Relaxed crystal structures

InPaF6 (Cmme), relaxed in r2SCAN:
{"group": "Cmme", "cell": {"a": 7.984, "b": 12.144, "c": 5.86}, "sites": [["Pa", "4a", 0.25, 0, 0], ["In", "4g", 0, 0.25, 0.4904], ["F", "8m", 0, 0.0684, 0.1536], ["F", "16o", 0.3127, 0.1214, 0.2433]]}

In2PaF7 (C2/c), relaxed in r2SCAN:
{"group": "C2/c", "cell": {"a": 14.451, "b": 6.887, "c": 8.072, "beta": 123.01}, "sites": [["Pa", "4e", 0, 0.0199, 0.25], ["In", "8f", 0.335, -0.0087, 0.9401], ["F", "4e", 0, 0.3556, 0.25], ["F", "8f", 0.0671, 0.1312, 0.071], ["F", "8f", 0.1642, 0.127, 0.4746], ["F", "8f", 0.1064, 0.7801, 0.2888]]}

InPaF6 (P42/m), relaxed in r2SCAN:
{"group": "P4_2/m", "cell": {"a": 5.92, "c": 8.036}, "sites": [["Pa", "2e", 0, 0, 0.25], ["In", "2b", 0.5, 0.5, 0], ["F", "4j", 0.1694, 0.1184, 0], ["F", "8k", 0.2843, 0.1985, 0.3084]]}

In2Pa(PF6)F6 (R-3), relaxed in r2SCAN:
{"group": "R-3", "cell": {"a": 7.602, "c": 15.692}, "sites": [["Pa", "3a", 0, 0, 0], ["P", "3b", 0, 0, 0.5], ["In", "6c", 0, 0, 0.2553], ["F", "18f", -0.1727, 0.0825, 0.0776], ["F", "18f", -0.1558, 0.0312, 0.56]]}

InPaF6 (I4), relaxed in r2SCAN:
{"group": "I4", "cell": {"a": 8.33, "c": 8.057}, "sites": [["Pa", "4b", 0, 0.5, 0.25], ["In", "2a", 0, 0, 0.0587], ["In", "2a", 0, 0, 0.5193], ["F", "8c", 0.3568, 0.0314, -0.002], ["F", "8c", 0.2583, 0.0564, 0.3012], ["F", "8c", 0.2617, 0.0591, 0.69]]}

InPaF6 (P-6), relaxed in r2SCAN:
{"group": "P-6", "cell": {"a": 6.833, "c": 3.709}, "sites": [["Pa", "1a", 0, 0, 0], ["In", "1f", "2/3", "1/3", 0.5], ["F", "3j", 0.339, 0.2716, 0], ["F", "3k", 0.0401, 0.229, 0.5]]}
